Relaxed point defects in SrMg3SnN4 (Cm)

Each is one defect in a periodic cell, named by the atoms that it adds and removes. Nearby atoms may have rearranged, and its site needn't be the most stable one. Unless it was free, the lattice is the bulk crystal's, which may come from another functional.

One interstitial N atom (Mg24N33Sn8Sr8, charge -2, atomic moments summing to 0.7 μB), loosely relaxed in r2SCAN:
73
Lattice="-5.9782 -6.9054 6.0836 5.9782 -6.9054 -6.0836 6.1037 -6.9054 6.105" pbc="T T T"
N 6.883 -8.703 -3.831
Sn 4.865 -8.685 -3.31
Mg 7.33 -10.51 -2.731
N 4.817 -10.37 -2.061
N 4.879 -6.93 -2.132
Mg 3.065 -10.347 -0.98
Mg 3.094 -6.929 -1.038
N 1.982 -12.075 -0.883
Mg 9.115 -12.074 -0.93
N 1.885 -8.64 -0.896
N 1.978 -5.17 -0.925
N 7.885 -10.328 -0.753
Sr 6.023 -12.072 0.019
Sr 5.97 -8.597 0.012
Sr 0.033 -6.873 0.006
Sr 0.033 -3.473 0.004
N 3.878 -6.99 0.92
N 3.709 -13.789 1.13
Mg 2.552 -12.076 1.119
N 3.708 -10.361 1.131
Mg 2.587 -8.607 1.091
Mg 2.673 -5.168 1.08
Mg 8.556 -13.831 1.194
N 9.658 -12.075 1.212
Mg 8.555 -10.319 1.197
N 0.674 -5.172 2.012
N 0.811 -12.078 2.196
N 6.82 -13.826 2.295
N 6.82 -10.325 2.298
N 0.901 -8.546 2.252
Sn 4.81 -13.824 2.826
Sn -1.194 -12.078 2.779
Sn 4.81 -10.326 2.827
Sn -1.116 -8.565 2.772
Sn 4.717 -6.766 2.804
Sn -1.243 -5.17 2.782
N 3.134 -5.146 3.091
Mg 7.07 -15.59 3.395
Mg 1.139 -13.821 3.373
Mg 7.166 -12.076 3.38
Mg 1.136 -10.333 3.373
Mg 7.069 -8.559 3.394
Mg 1.334 -6.742 3.353
N -1.099 -10.32 3.947
N 4.833 -15.594 3.996
N 4.834 -8.557 3.996
N -1.156 -6.877 4.021
N 4.893 -12.076 4.052
Mg -2.883 -10.316 5.042
Mg 3.103 -15.549 5.149
Mg 3.104 -8.602 5.146
Mg -2.911 -6.898 5.102
N 1.992 -13.804 5.21
Mg 3.123 -12.075 5.156
N 1.99 -10.346 5.211
N -4.092 -8.604 5.185
N 1.913 -6.914 5.322
Sr 6.087 -17.257 6.072
Sr 0.029 -12.073 6.116
Sr -0.011 -8.644 6.095
Sr 6.086 -6.904 6.074
N -2.09 -10.249 6.99
N 3.81 -15.513 7.226
Mg 2.57 -13.814 7.233
Mg 2.57 -10.335 7.234
Mg -3.389 -8.638 7.171
N 3.812 -8.636 7.225
N 3.673 -12.074 7.253
N 0.808 -13.769 8.295
N 0.809 -10.381 8.299
Sn -1.263 -10.474 8.881
Mg 1.204 -12.075 9.477
N -0.753 -12.084 10.411

One interstitial Sr atom (Mg24N32Sn8Sr9, charge +2), loosely relaxed in r2SCAN:
73
Lattice="-5.9782 -6.9054 6.0836 5.9782 -6.9054 -6.0836 6.1037 -6.9054 6.105" pbc="T T T"
N 6.618 -8.571 -3.935
Sn 4.702 -8.637 -3.249
Mg 7.29 -10.358 -2.826
N 4.891 -10.363 -2.037
N 4.918 -6.882 -2.019
Mg 2.496 -3.463 -2.01
Mg 3.131 -10.361 -0.976
N 2.021 -12.094 -0.893
Mg 9.172 -12.059 -0.943
N 2.024 -8.626 -0.899
Mg 3.144 -6.862 -0.943
N 2.057 -5.108 -0.869
N 7.951 -10.355 -0.808
Sr 6.027 -12.001 -0.104
Sr 6.027 -8.696 -0.1
Sr 0.056 -10.355 0.062
Sr 0.058 -3.456 0.096
N 3.738 -13.91 1.138
Mg 2.653 -12.094 1.135
N 9.885 -12.091 1.073
N 3.92 -10.362 1.141
Mg 2.652 -8.63 1.131
N 3.73 -6.821 1.145
Mg 8.657 -13.721 1.165
Mg 8.677 -10.355 1.151
Mg 2.397 -5.251 1.211
N 0.655 -5.239 2.141
N 6.852 -13.822 2.18
N 0.903 -12.078 2.217
N 0.903 -8.647 2.214
N 7.131 -10.359 2.574
Sn -1.109 -12.134 2.746
Sn -1.108 -8.586 2.748
Sn 4.848 -13.863 2.82
Sn 4.843 -6.853 2.825
Sn -1.262 -5.181 2.831
Sn 5.013 -10.362 2.86
Sn 4.784 -17.261 3.063
Mg 1.261 -10.361 3.344
Mg 7.212 -15.542 3.358
Mg 1.139 -13.832 3.369
Mg 1.158 -6.885 3.352
Mg 7.085 -12.28 3.484
Mg 7.097 -8.438 3.486
N -1.381 -10.366 3.746
N 4.98 -12.121 4.051
N 4.992 -8.6 4.051
N -1.048 -6.934 4.071
N 5.034 -15.493 4.157
Mg 3.189 -15.551 5.146
Mg 3.221 -12.082 5.148
Mg 3.237 -8.638 5.147
Mg -2.831 -6.944 5.138
N 2.077 -13.835 5.186
N 2.022 -10.354 5.202
N -3.904 -8.71 5.219
N 2.103 -6.876 5.171
Sr 6.058 -20.62 6.132
Sr 6.068 -13.901 6.138
Sr 0.38 -12.379 6.111
Sr -1.778 -10.249 6.064
Sr 0.432 -8.308 6.112
N 3.897 -15.522 7.165
Mg 2.523 -10.36 7.225
Mg 2.667 -13.887 7.251
N 3.618 -12.078 7.323
N 3.608 -8.634 7.324
Mg -3.608 -8.538 7.313
N -2.919 -10.353 8.115
N 0.638 -10.355 8.141
N 0.868 -13.795 8.269
Mg 1.229 -12.078 9.448
N -0.941 -12.122 10.239

One interstitial Mg atom (Mg25N32Sn8Sr8, charge +2), loosely relaxed in r2SCAN:
73
Lattice="-5.9782 -6.9054 6.0836 5.9782 -6.9054 -6.0836 6.1037 -6.9054 6.105" pbc="T T T"
N 6.83 -8.634 -3.747
Sn 4.773 -8.632 -3.319
N 4.857 -10.306 -2.027
N 4.838 -6.95 -2.041
Mg 7.007 -8.65 -1.708
Mg 3.046 -10.323 -1.05
Mg 3.036 -6.941 -1.06
N 8.046 -10.284 -1.03
N 1.959 -12.061 -0.943
Mg 9.161 -12.064 -0.9
N 1.909 -8.633 -0.886
N 1.95 -5.204 -0.944
Sr 6.076 -11.996 -0.096
Sr 5.518 -8.626 0.489
Mg 2.514 -11.946 1.037
Mg 2.514 -5.32 1.032
Mg 8.575 -13.812 1.124
Mg 8.522 -10.311 1.149
Mg 2.446 -8.631 1.14
N 9.657 -12.055 1.207
N 3.692 -10.297 1.184
N 3.693 -6.967 1.184
N 3.369 -13.748 1.448
N 6.788 -13.818 2.128
N 0.741 -11.996 2.088
N 0.741 -5.274 2.087
N 6.76 -10.351 2.193
N 0.754 -8.635 2.226
Sn 4.842 -13.818 2.826
Sn -1.208 -12.106 2.816
Sn -1.219 -8.63 2.849
Sn -1.204 -5.157 2.822
Sn 4.777 -10.429 2.909
Sn 4.777 -6.84 2.91
Mg 1.64 -13.6 2.96
Mg 1.652 -3.678 2.955
Mg 7.192 -12.092 3.314
Mg 7.136 -15.539 3.366
Mg 1.118 -10.35 3.357
Mg 7.115 -8.633 3.401
Mg 1.118 -6.919 3.356
N 5.031 -15.537 4.055
N 4.952 -12.126 4.113
N -1.117 -10.374 4.088
N 4.944 -8.635 4.052
N -1.112 -6.89 4.093
N 2.056 -13.899 5.058
Mg -2.936 -10.375 5.086
Mg 3.174 -8.635 5.119
Mg -2.927 -6.891 5.104
Mg 3.39 -15.539 5.233
Mg 3.175 -12.112 5.181
N 2.037 -10.385 5.173
N -4.046 -8.633 5.206
N 2.043 -6.885 5.17
Sr 0.087 -12.181 5.984
Sr 0.158 -8.634 6.043
Sr 6.085 -17.259 6.114
Sr 6.078 -13.811 6.117
Sr 6.075 -10.402 6.061
Mg 2.542 -13.863 7.235
Mg 2.593 -10.365 7.21
Mg -3.494 -8.637 7.187
N 3.77 -8.637 7.203
N 3.755 -15.539 7.272
N 3.682 -12.118 7.295
N -2.612 -10.429 7.544
N 0.808 -10.354 8.215
N 0.782 -13.821 8.279
Sn -1.136 -10.356 8.916
Mg 1.221 -12.081 9.399
N -1.017 -12.05 10.201
Sr 0.108 -13.766 12.141

One interstitial Sn atom (Mg24N32Sn9Sr8, charge +4), loosely relaxed in r2SCAN:
73
Lattice="-5.9782 -6.9054 6.0836 5.9782 -6.9054 -6.0836 6.1037 -6.9054 6.105" pbc="T T T"
N 6.642 -8.504 -4.028
Sn 4.683 -8.536 -3.341
Mg 6.938 -10.019 -2.771
N 4.924 -10.287 -2.1
N 4.908 -6.895 -2.025
Mg 2.951 -3.477 -1.295
N 2.049 -12.096 -0.963
N 8.127 -10.469 -0.984
Mg 3.162 -10.336 -0.992
Mg 3.098 -6.891 -1.041
N 1.908 -5.186 -0.98
N 2.016 -8.614 -0.941
Mg 9.583 -12.09 -0.269
Sr 0.242 -10.239 0.002
Sr 5.901 -8.535 0.019
Sr 5.994 -12.032 0.051
Mg 2.482 -5.213 0.935
N 3.637 -13.907 1.142
Mg 2.572 -12.103 1.086
N 3.688 -10.352 1.112
Mg 2.584 -8.583 1.105
N 3.759 -6.847 1.14
Mg 8.48 -13.881 1.176
Mg 8.486 -10.238 1.178
N 9.317 -12.067 1.666
N 6.734 -13.845 2.064
N 0.756 -12.057 2.101
N 6.764 -10.308 2.126
N 0.778 -8.691 2.114
N 0.881 -5.223 2.344
Sn 4.803 -13.809 2.79
Sn 4.814 -10.358 2.792
Sn -1.221 -8.69 2.754
Sn 4.934 -6.913 2.801
Sn -1.171 -12.072 2.867
Sn -1.201 -5.181 2.859
Mg 7.318 -12.101 3.165
Mg 7.212 -15.482 3.341
Mg 1.14 -13.786 3.303
Mg 1.184 -10.363 3.308
Mg 7.159 -8.625 3.352
Mg 0.973 -7.127 3.365
Sn 2.582 -5.014 3.626
N 4.918 -12.084 3.999
N 4.986 -8.62 4.025
N -1.056 -6.967 4.023
N 5.041 -15.479 4.104
N -1.095 -10.343 4.096
N 2.225 -6.697 5.004
Mg 3.214 -15.527 5.095
Mg 3.149 -12.08 5.053
Mg 3.212 -8.591 5.069
Mg -2.824 -6.966 5.116
N 2.02 -13.828 5.161
N 2.039 -10.313 5.153
N -4.003 -8.681 5.174
Sr 6.032 -13.809 5.979
Sr 0.133 -12.137 6.041
Sr 5.996 -10.351 5.986
Sr -5.768 -6.986 6.037
Sr 0.02 -8.675 6.068
N 3.772 -15.556 7.179
Mg 2.65 -13.818 7.178
Mg 2.636 -10.34 7.152
Mg -3.495 -8.719 7.236
N 3.698 -8.586 7.165
N 3.822 -12.07 7.251
N -2.766 -10.511 8.061
N 0.87 -10.367 8.226
N 0.916 -13.778 8.278
Sn -1 -10.288 9.008
Mg 1.445 -12.083 9.35
N -1.198 -12.084 10.205

One interstitial Sn atom (Mg24N32Sn9Sr8, charge +2), loosely relaxed in r2SCAN:
73
Lattice="-5.9782 -6.9054 6.0836 5.9782 -6.9054 -6.0836 6.1037 -6.9054 6.105" pbc="T T T"
N 6.815 -8.603 -3.889
Sn 4.808 -8.583 -3.273
Mg 7.036 -10.158 -2.61
N 4.975 -10.325 -2.023
N 4.948 -6.915 -1.996
Mg 3.163 -10.355 -0.976
Mg 3.102 -6.892 -1.016
N 1.997 -12.085 -0.91
N 8.255 -10.544 -0.872
N 2.001 -8.62 -0.924
N 1.896 -5.179 -0.872
Sn 9.818 -12.086 -0.152
Sr 6.078 -12.085 0.133
Sr 0.271 -10.239 0.066
Sr 5.922 -8.522 0.067
N 3.818 -6.919 1.039
Mg 2.62 -5.179 1.045
Mg 2.561 -12.084 1.124
Mg 2.592 -8.573 1.11
N 3.644 -13.825 1.152
N 3.647 -10.344 1.151
Mg 8.478 -13.955 1.296
Mg 8.478 -10.215 1.296
N 9.098 -12.085 1.991
N 6.71 -13.882 2.142
N 6.71 -10.286 2.143
N 0.787 -12.085 2.201
N 0.837 -8.661 2.195
N 1.06 -5.179 2.484
Sn 4.912 -6.956 2.741
Sn 4.782 -13.811 2.826
Sn 4.783 -10.358 2.826
Sn -1.171 -8.68 2.81
Sn -1.174 -12.085 2.889
Sn -1.046 -5.179 2.851
Mg 7.341 -12.084 3.244
Mg 7.155 -15.546 3.39
Mg 1.189 -13.803 3.39
Mg 1.187 -10.366 3.391
Mg 7.156 -8.623 3.39
Mg 1.058 -7.106 3.473
Mg 2.571 -5.178 3.812
N 4.97 -15.554 4.049
N 4.918 -12.084 4.036
N 4.97 -8.615 4.048
N -1.031 -10.349 4.087
N -1.003 -6.939 4.06
Mg 3.172 -12.084 5.127
Mg -2.876 -10.372 5.067
Mg -2.814 -6.909 5.108
Mg 3.252 -15.575 5.184
N 2.078 -13.851 5.226
N 2.077 -10.318 5.226
N -3.977 -8.644 5.159
Mg 3.252 -8.594 5.184
N 2.277 -6.72 5.211
Sr 6.091 -13.782 5.994
Sr 6.09 -10.385 5.993
Sr 0.076 -12.085 6.109
Sr -0.055 -8.743 6.15
Sr -5.705 -7.023 6.151
N -2.16 -10.344 7.122
Mg 2.683 -13.803 7.239
Mg 2.683 -10.366 7.239
Mg -3.386 -8.69 7.194
N 3.799 -15.554 7.259
N 3.947 -12.085 7.256
N 3.799 -8.615 7.26
N 0.934 -13.794 8.304
N 0.934 -10.374 8.304
Sn -1.066 -10.307 8.824
Mg 1.301 -12.084 9.436
N -1.351 -12.084 9.809

One interstitial Sn atom (Mg24N32Sn9Sr8, charge +3, atomic moments summing to 0.7 μB), loosely relaxed in r2SCAN:
73
Lattice="-5.9782 -6.9054 6.0836 5.9782 -6.9054 -6.0836 6.1037 -6.9054 6.105" pbc="T T T"
N 6.807 -8.595 -3.888
Sn 4.801 -8.588 -3.276
Mg 7.02 -10.159 -2.625
N 4.973 -10.325 -2.021
N 4.929 -6.917 -1.997
Mg 3.164 -10.352 -0.966
Mg 3.103 -6.9 -1.006
N 2.006 -12.085 -0.897
N 8.269 -10.539 -0.916
N 2.006 -8.62 -0.899
N 1.928 -5.179 -0.914
Sn 9.669 -12.085 -0.244
Sr 6.033 -12.085 0.123
Sr 0.269 -10.232 0.051
Sr 5.9 -8.512 0.068
Mg 2.595 -5.179 1.01
Mg 2.571 -12.084 1.13
Mg 2.592 -8.58 1.134
N 3.803 -6.896 1.103
N 3.673 -13.825 1.155
N 3.674 -10.343 1.154
Mg 8.478 -13.985 1.27
Mg 8.478 -10.184 1.27
N 9.187 -12.085 1.852
N 6.74 -13.865 2.155
N 0.779 -12.084 2.181
N 6.74 -10.304 2.155
N 0.829 -8.668 2.196
N 1.03 -5.179 2.442
Sn 4.8 -13.804 2.831
Sn 4.8 -10.365 2.831
Sn -1.177 -8.675 2.807
Sn 4.923 -6.964 2.789
Sn -1.071 -5.179 2.849
Sn -1.156 -12.084 2.915
Mg 7.332 -12.084 3.239
Mg 7.174 -15.535 3.407
Mg 1.189 -13.804 3.387
Mg 1.188 -10.365 3.387
Mg 7.174 -8.633 3.407
Mg 1.042 -7.105 3.459
Mg 2.58 -5.179 3.701
N 4.929 -12.084 4.045
N 4.988 -15.536 4.066
N -1.049 -10.346 4.087
N 4.988 -8.633 4.065
N -1.005 -6.938 4.063
Mg 3.17 -12.084 5.126
Mg -2.874 -10.364 5.078
Mg -2.814 -6.911 5.118
Mg 3.249 -15.549 5.168
N 2.059 -13.847 5.23
N 2.058 -10.322 5.23
N -3.972 -8.644 5.185
Mg 3.25 -8.62 5.168
N 2.291 -6.725 5.168
Sr 6.083 -13.783 6.009
Sr 6.083 -10.385 6.009
Sr 0.084 -12.085 6.129
Sr -5.708 -7.03 6.135
Sr -0.077 -8.752 6.151
N 3.808 -15.547 7.242
Mg 2.674 -13.804 7.241
N -2.175 -10.368 7.186
Mg 2.674 -10.365 7.241
Mg -3.386 -8.684 7.217
N 3.808 -8.622 7.242
N 3.92 -12.085 7.26
N 0.929 -13.794 8.323
N 0.929 -10.375 8.324
Sn -1.055 -10.299 8.873
Mg 1.344 -12.084 9.441
N -1.299 -12.084 9.944

N in place of one Sr atom (Mg24N33Sn8Sr7, charge +1), loosely relaxed in r2SCAN:
72
Lattice="-5.9782 -6.9054 6.0836 5.9782 -6.9054 -6.0836 6.1037 -6.9054 6.105" pbc="T T T"
N 6.813 -8.46 -4.349
Sn 4.695 -8.568 -3.394
Mg 7.051 -10.493 -2.635
N 4.954 -10.264 -2.178
N 4.921 -6.899 -2.15
N 2.073 -11.996 -0.973
Mg 3.154 -10.287 -1.028
N 1.994 -8.59 -0.955
Mg 3.109 -6.868 -0.992
Mg 9.124 -12.07 -0.922
N 7.93 -10.335 -0.855
N 1.91 -5.155 -0.871
Sr 5.989 -8.595 0.034
Sr 6.024 -12.089 0.055
N 0.679 -1.587 0.384
N 3.79 -10.336 1.035
N 3.802 -13.721 1.098
Mg 8.588 -13.737 1.133
Mg 2.552 -12.035 1.092
Mg 2.568 -8.632 1.083
N 3.746 -6.877 1.097
Mg 2.5 -5.205 1.145
N 9.675 -11.991 1.188
Mg 8.563 -10.272 1.175
N 6.872 -13.761 2.223
N 0.839 -8.593 2.206
N 0.755 -5.181 2.206
N 0.855 -11.971 2.257
N 6.879 -10.289 2.338
Sn -1.171 -12.031 2.739
Sn -1.169 -8.634 2.735
Sn 4.904 -13.763 2.804
Sn 4.835 -10.351 2.758
Sn 4.81 -6.868 2.839
Sn -1.258 -5.205 2.792
Mg 7.315 -15.544 3.269
Mg 1.09 -13.664 3.377
Mg 7.253 -12.052 3.361
Mg 1.179 -10.284 3.38
Mg 1.14 -6.892 3.37
Mg 6.961 -8.566 3.533
N 4.818 -15.504 3.961
N 4.842 -12.063 4.011
N -1.205 -10.31 4.025
N 4.843 -8.653 3.963
N -1.195 -6.937 4.012
Mg 3.111 -15.532 5.123
Mg 3.061 -12.102 5.081
N 1.93 -13.825 5.198
Mg -2.872 -10.432 5.214
N 1.99 -10.335 5.22
Mg 3.197 -8.586 5.187
N 1.976 -6.874 5.216
Mg -2.878 -6.791 5.19
N -4.264 -8.533 5.616
Sr 6.091 -14.122 6.048
Sr 5.818 -10.751 6.035
Sr 6.084 -17.719 6.059
Sr 0.011 -12.064 6.139
Sr 0.146 -8.605 6.064
N 3.809 -15.496 7.167
Mg 2.583 -13.825 7.233
N 3.751 -12.096 7.198
N -2.287 -10.37 7.216
Mg 2.547 -10.42 7.211
N 3.507 -8.656 7.338
Mg -3.118 -8.562 7.403
N 0.84 -10.381 8.276
N 0.861 -13.823 8.359
Sn -1.118 -10.345 8.882
Mg 1.191 -12.108 9.478
N -1.115 -12.028 10.092

N in place of one Sr atom (Mg24N33Sn8Sr7, charge -1, atomic moments summing to 1.3 μB), loosely relaxed in r2SCAN:
72
Lattice="-5.9782 -6.9054 6.0836 5.9782 -6.9054 -6.0836 6.1037 -6.9054 6.105" pbc="T T T"
N 6.837 -8.705 -3.775
Sn 4.83 -8.636 -3.303
Mg 7.116 -10.416 -2.659
N 4.902 -10.361 -2.034
N 4.835 -6.944 -2.037
Mg 3.16 -10.242 -0.953
Mg 3.037 -6.936 -0.965
Mg 3.071 -3.525 -0.983
Mg 9.166 -12.147 -0.881
N 1.883 -8.656 -0.884
N 1.888 -5.221 -0.885
N 7.994 -10.405 -0.827
N 1.6 -11.846 -0.703
Sr 6.06 -12.129 0.008
Sr 6.021 -8.645 0.03
N 3.661 -13.815 1.093
N 3.65 -10.415 1.09
Mg 2.469 -8.665 1.13
N 3.641 -6.944 1.145
Mg 2.491 -5.19 1.127
Mg 8.61 -13.843 1.191
N 9.657 -12.057 1.248
Mg 8.543 -10.356 1.187
Mg 2.477 -12.128 1.258
N 6.809 -13.839 2.217
N 6.787 -10.373 2.212
N 0.784 -8.679 2.235
N 0.803 -5.226 2.259
N 0.866 -12.08 2.402
Sn 4.811 -13.843 2.772
Sn -1.149 -12.146 2.777
Sn 4.794 -10.412 2.763
Sn -1.205 -8.674 2.831
Sn 4.749 -6.958 2.845
Sn -1.196 -5.193 2.825
Mg 7.116 -15.569 3.396
Mg 1.139 -13.86 3.406
Mg 7.15 -12.093 3.377
Mg 7.09 -8.625 3.411
Mg 1.125 -6.954 3.409
Mg 1.105 -10.354 3.457
N 4.853 -15.55 4.019
N 4.832 -12.129 3.995
N -1.119 -10.409 4.043
N 4.839 -8.723 3.991
N -1.038 -6.956 4.043
N -3.466 -5.309 4.546
Mg 3.104 -15.554 5.144
N -3.987 -8.72 5.129
Mg -2.761 -7.142 5.121
Mg 3.104 -12.103 5.156
Mg 3.161 -8.651 5.205
N 1.964 -13.841 5.264
N 1.975 -10.371 5.286
N 2.005 -6.942 5.255
Sr 6.054 -13.673 6.119
Sr -0.008 -12.133 6.066
Sr 6.059 -9.997 6.091
Sr 0.103 -8.685 6.134
Sr 5.873 -17.239 6.178
N 3.768 -15.561 7.25
N -2.32 -10.365 7.184
Mg -3.51 -8.628 7.184
Mg 2.576 -13.843 7.266
N 3.764 -12.145 7.263
Mg 2.581 -10.431 7.288
N 3.697 -8.718 7.319
N 0.771 -13.857 8.277
N 0.801 -10.383 8.312
Sn -1.214 -10.359 8.859
Mg 0.972 -12.139 9.39
N -1.128 -12.075 10.054

N in place of one Sr atom (Mg24N33Sn8Sr7, charge -3), loosely relaxed in r2SCAN:
72
Lattice="-5.9782 -6.9054 6.0836 5.9782 -6.9054 -6.0836 6.1037 -6.9054 6.105" pbc="T T T"
N 6.864 -8.666 -3.785
Sn 4.849 -8.581 -3.303
Mg 7.114 -10.358 -2.633
N 4.857 -10.276 -2.02
N 4.829 -6.918 -2.015
N 2.006 -12.031 -1.005
Mg 3.048 -10.296 -0.974
Mg 3.005 -6.888 -0.949
N 1.896 -5.139 -0.908
Mg 9.121 -12.05 -0.82
N 7.948 -10.337 -0.778
N 1.848 -8.604 -0.849
Sr 6.006 -12.078 0.047
Sr 5.982 -8.616 0.005
Sr -0.107 -6.997 0.118
Mg 2.467 -12.156 1.026
N 3.722 -13.806 1.087
N 3.566 -10.365 1.117
Mg 2.463 -5.119 1.097
Mg 8.597 -13.787 1.227
Mg 2.421 -8.633 1.166
N 3.562 -6.885 1.176
N 9.643 -11.99 1.309
Mg 8.547 -10.236 1.303
N 6.808 -13.798 2.249
N 6.662 -10.359 2.168
N 0.788 -5.133 2.247
N 0.869 -12.055 2.285
N 0.758 -8.601 2.347
Sn 4.798 -13.799 2.801
Sn -1.136 -12.106 2.829
Sn 4.688 -10.378 2.785
Sn -1.305 -8.632 2.949
Sn 4.697 -6.864 2.859
Sn -1.207 -5.13 2.874
Mg 7.079 -15.532 3.432
Mg 1.189 -13.804 3.385
Mg 7.089 -12.042 3.397
Mg 6.928 -8.588 3.359
Mg 1.105 -6.864 3.449
Mg 1.128 -10.34 3.453
N -3.265 -8.665 3.785
N 4.84 -15.514 4.002
N 4.836 -12.086 4.036
N 4.816 -8.66 3.985
N -0.957 -10.469 4.143
N -0.992 -6.784 4.138
Mg -2.863 -10.382 5.016
Mg -2.95 -6.901 4.97
Mg 3.141 -15.538 5.195
Mg 3.132 -12.091 5.224
N -4.078 -8.686 5.203
Mg 3.169 -8.593 5.224
N 1.978 -13.812 5.273
N 2.038 -10.339 5.285
N 2.022 -6.876 5.288
Sr 6.038 -17.573 6.139
Sr 0.038 -12.077 6.112
Sr 6.07 -10.11 6.104
Sr 0.055 -8.608 6.105
N 3.912 -15.503 7.176
N -2.3 -10.322 7.171
Mg -3.452 -8.576 7.186
Mg 2.573 -13.871 7.346
N 3.701 -12.112 7.339
Mg 2.57 -10.371 7.301
N 3.697 -8.663 7.335
N 0.684 -13.77 8.242
N 0.799 -10.342 8.315
Sn -1.205 -10.321 8.867
Mg 1.089 -12.105 9.48
N -1.164 -12.005 10.107

N in place of one Sr atom (Mg24N33Sn8Sr7, charge -5), loosely relaxed in r2SCAN:
72
Lattice="-5.9782 -6.9054 6.0836 5.9782 -6.9054 -6.0836 6.1037 -6.9054 6.105" pbc="T T T"
N 6.847 -8.611 -3.704
Sn 4.856 -8.616 -2.983
Mg 7.178 -10.369 -2.674
N 4.973 -10.443 -1.948
N 5.076 -6.904 -1.767
Mg 9.08 -12.256 -1.252
N 1.974 -12.06 -0.963
N 2.159 -8.563 -0.981
N 2.16 -5.247 -0.982
Mg 3.098 -10.383 -0.945
N 8.106 -10.445 -0.88
Mg 3.272 -6.905 -0.804
Sr 6.044 -12.101 -0.052
Sr 6.019 -8.593 0.245
Mg 8.844 -13.811 0.949
N 3.765 -13.81 1.017
Mg 2.524 -12.14 1.081
N 3.711 -10.439 1.08
Mg 8.614 -10.394 1.1
Mg 2.571 -8.679 1.122
Mg 2.57 -5.129 1.121
N 3.769 -6.904 1.315
N 9.482 -15.567 1.807
N 9.482 -12.054 1.806
N 6.919 -13.81 2.121
N 6.863 -10.419 2.102
N 0.888 -8.642 2.26
N 0.887 -5.168 2.26
N 0.87 -12.103 2.38
Sn 4.945 -13.811 2.687
Sn 4.891 -10.589 2.727
Sn -1.133 -8.681 2.711
Sn -1.133 -5.128 2.713
Mg 7.694 -15.499 3.121
Sn -1.121 -12.099 3.099
Mg 7.694 -12.121 3.121
Sn 4.851 -6.906 3.169
Mg 1.038 -6.905 3.311
Mg 1.202 -10.347 3.41
Mg 7.134 -8.723 3.359
Mg 1.19 -13.81 3.52
N 4.864 -8.92 3.789
N -1.214 -6.905 3.855
N 4.796 -15.4 3.978
N 4.798 -12.221 3.976
N -1.004 -10.271 4.135
Mg 3.103 -8.458 4.835
Mg -2.973 -6.905 5.001
Mg -2.88 -10.332 5.138
N -4.003 -8.656 5.12
Mg 3.17 -15.535 5.187
Mg 3.171 -12.086 5.186
N 2.13 -10.271 5.204
N 1.717 -6.904 5.177
N 2.007 -13.81 5.364
N 4.494 -6.905 5.467
Sr 6.251 -13.812 5.772
Sr 0.068 -8.615 6.033
Sr 5.763 -18.649 6.123
Sr 5.763 -8.975 6.122
Sr 0.041 -12.123 6.33
N -2.267 -10.275 7.164
Mg 2.636 -10.322 7.184
Mg -3.454 -8.575 7.164
N 3.702 -15.56 7.268
Mg 2.627 -13.81 7.335
N 3.705 -12.061 7.267
N 0.886 -10.297 8.187
N 0.853 -13.81 8.398
Sn -1.086 -10.124 8.811
Mg 1.156 -11.992 9.443
N -1.115 -11.794 9.871

N in place of one Sr atom (Mg24N33Sn8Sr7, charge -2, atomic moments summing to 0.7 μB), loosely relaxed in r2SCAN:
72
Lattice="-5.9782 -6.9054 6.0836 5.9782 -6.9054 -6.0836 6.1037 -6.9054 6.105" pbc="T T T"
N 6.839 -8.661 -3.788
Sn 4.823 -8.58 -3.306
Mg 7.102 -10.353 -2.638
N 4.851 -10.28 -2.026
N 4.822 -6.906 -2.025
N 2.001 -12.036 -0.979
Mg 3.05 -10.296 -0.969
N 1.85 -8.601 -0.851
Mg 3.005 -6.885 -0.949
N 1.888 -5.125 -0.888
Mg 9.123 -12.06 -0.844
N 7.952 -10.339 -0.795
Sr 6.033 -12.061 0.045
Sr 5.963 -8.616 -0.002
N 3.705 -13.806 1.089
Mg 2.466 -12.13 1.061
N 3.584 -10.358 1.117
Mg 2.457 -5.141 1.126
Mg 8.599 -13.787 1.213
Mg 8.542 -10.262 1.25
Mg 2.433 -8.628 1.16
N 3.587 -6.884 1.169
N 9.65 -11.996 1.282
N 6.81 -13.8 2.241
N 6.693 -10.364 2.175
N 0.779 -5.129 2.248
N 0.864 -12.043 2.296
N 0.753 -8.594 2.321
Sn 4.805 -13.793 2.794
Sn -1.141 -12.105 2.807
Sn 4.703 -10.38 2.782
Sn -1.289 -8.625 2.939
Sn 4.716 -6.866 2.855
Sn -1.213 -5.123 2.857
Mg 6.914 -8.61 3.326
Mg 7.102 -15.535 3.421
Mg 1.169 -13.798 3.384
Mg 7.094 -12.047 3.401
Mg 1.119 -10.325 3.441
Mg 1.1 -6.864 3.435
N 4.838 -15.514 3.995
N 4.839 -12.086 4.028
N 4.831 -8.662 3.982
N -3.312 -8.648 3.955
N -1.005 -10.443 4.108
N -1.017 -6.794 4.11
Mg -2.799 -10.452 5.11
Mg -2.857 -6.825 5.074
Mg 3.134 -15.533 5.183
Mg 3.122 -12.083 5.191
N -4.067 -8.689 5.197
Mg 3.174 -8.592 5.212
N 1.972 -13.807 5.261
N 2.022 -10.334 5.273
N 2.011 -6.878 5.274
Sr 6.04 -17.592 6.13
Sr 0.053 -12.091 6.107
Sr 6.019 -10.184 6.136
Sr 0.101 -8.608 6.108
Sr 5.989 -13.913 6.21
N 3.85 -15.495 7.222
N -2.322 -10.323 7.182
Mg -3.459 -8.578 7.242
Mg 2.567 -13.837 7.301
N 3.725 -12.096 7.302
Mg 2.569 -10.372 7.289
N 3.689 -8.666 7.323
N 0.718 -13.779 8.253
N 0.803 -10.349 8.313
Sn -1.198 -10.329 8.864
Mg 1.094 -12.112 9.493
N -1.155 -12.01 10.099
